Relaxed surfaces of NaAlSi2N4 (I-4)

Miller indices refer to the conventional cell with roughly a = 4.5 Å, c = 8.3 Å. A slab's termination, or an adsorbate's site, needn't be the most stable one. Unless it was free, the lattice is the bulk crystal's, which may come from another functional.

A (101) slab (3 Al, 12 N, 3 Na and 6 Si atoms), relaxed in r2SCAN with the first 8 atoms held:
24
Lattice="4.5285 0 0 -2.2642 4.6295 0 0 0 25.9993" pbc="T T F"
Na 2.264 2.415 11.36
N 0.873 0.836 11.903
Al 0 4.176 12.347
N -1.018 2.703 13.117
Si 0 1.307 13.335
N 1.392 4.469 13.679
Si 2.264 3.068 14.322
N 1.018 1.85 14.639
Na -0.002 0.275 7.161
N 1.074 3.112 7.963
Al 2.079 1.849 8.748
N 1.209 0.245 9.12
Si 0.059 3.524 9.278
N -0.842 2.028 9.652
Si -0.009 0.605 10.385
N 0.987 4.063 10.674
Na 2.311 0.222 15.333
N -1.4 3.255 15.811
Al 0.012 2.067 16.391
N 3.648 0.547 17.133
Si 2.371 3.718 17.355
N 1.436 2.281 17.639
Si 2.171 0.791 17.947
N -0.903 4.083 18.393

A (102) slab (7 Al, 28 N, 7 Na and 14 Si atoms), relaxed in r2SCAN with the first 24 atoms held:
56
Lattice="4.5285 0 0 0 12.1347 0 0 0 24.2621" pbc="T T F"
N 3.656 1.188 10.424
N 3.283 10.533 10.479
Si 0 2.687 10.576
Al 0 5.721 10.576
N 3.137 7.085 10.575
Na 0 8.755 10.576
Si 0 11.788 10.576
N 3.51 4.078 10.824
N 1.392 5.565 11.931
N 1.018 2.776 11.986
Na 2.264 0.998 12.083
Si 2.264 4.031 12.083
Si 2.264 7.065 12.083
Al 2.264 10.099 12.083
N 0.873 11.463 12.082
N 1.246 8.456 12.331
N 3.656 9.943 13.438
N 3.283 7.153 13.493
Al 0 2.341 13.589
N 3.137 3.705 13.589
Na 0 5.375 13.589
Si 0 8.409 13.589
Si 0 11.442 13.589
N 3.51 0.698 13.838
Na 2.083 3.897 6.474
N 4.277 4.479 7.039
Na 0.042 0.037 7.143
N 3.118 1.934 7.501
N 3.335 10.382 7.627
N 3.436 7.264 7.748
Si 4.435 5.912 7.836
Si 4.278 3.008 7.926
Al 4.342 8.962 7.865
N 1.4 8.874 8.859
N 1.063 6.072 9.017
Si 2.329 10.463 8.984
Al 2.251 1.328 9.055
N 0.931 2.777 9.106
Si 2.237 7.346 9.083
N 1.229 11.831 9.228
N 1.071 11.475 14.938
N 0.941 8.121 15.049
N 1.374 2.195 15.057
Al 2.263 6.828 15.069
Si 2.272 0.615 15.153
Si 2.306 3.652 15.15
N 1.314 5.181 15.42
Si 4.361 5.218 16.243
Al 4.339 11.138 16.235
N 3.474 3.86 16.392
Si 4.482 8.229 16.392
N 3.606 6.758 16.507
N 3.037 0.171 16.633
Na 0.018 1.954 17.019
N 4.342 9.598 17.26
Na 2.158 10.306 17.827

A (103) slab (5 Al, 20 N, 5 Na and 10 Si atoms), relaxed in r2SCAN with the first 15 atoms held:
40
Lattice="4.5285 0 0 -2.2642 7.9023 0 0 0 26.1459" pbc="T T F"
N 1.246 7.391 11.146
Al 0 1.149 11.215
N 3.137 2.488 11.475
Na 0 4.127 11.794
N -1.246 5.891 12.038
Si 0 7.105 12.372
N 1.392 0.737 12.516
Si 2.264 2.181 12.951
N 1.246 3.498 13.46
Al 2.264 5.159 13.529
N 0.873 6.498 13.789
Na 0 0.234 14.108
N 3.283 1.998 14.352
Si 0 3.212 14.686
N -0.873 4.747 14.83
Na 2.111 0.186 6.767
N 0.827 5.992 7.495
N 4.288 0.657 7.563
Si 2.022 6.92 8.091
Si -0.085 1.961 8.567
N 3.468 3.333 8.747
Al -0.03 5.081 8.824
N -1.352 6.425 9.24
N 1.065 1.859 9.778
Si 2.256 3.108 10.049
N 1.392 4.62 10.21
Si 2.253 6.076 10.655
Si 0.004 6.202 15.241
Al 2.263 1.222 15.788
N -1.027 7.525 15.767
N 0.942 2.557 16.047
N 1.048 6.072 16.659
Na 2.254 4.213 16.806
Si 2.299 7.263 17.065
N 3.594 0.933 17.265
Si -0.1 2.415 17.363
Al -0.154 5.513 18.015
N -0.396 3.725 18.28
N -1.426 6.717 18.461
Na 2.391 0.409 19.215
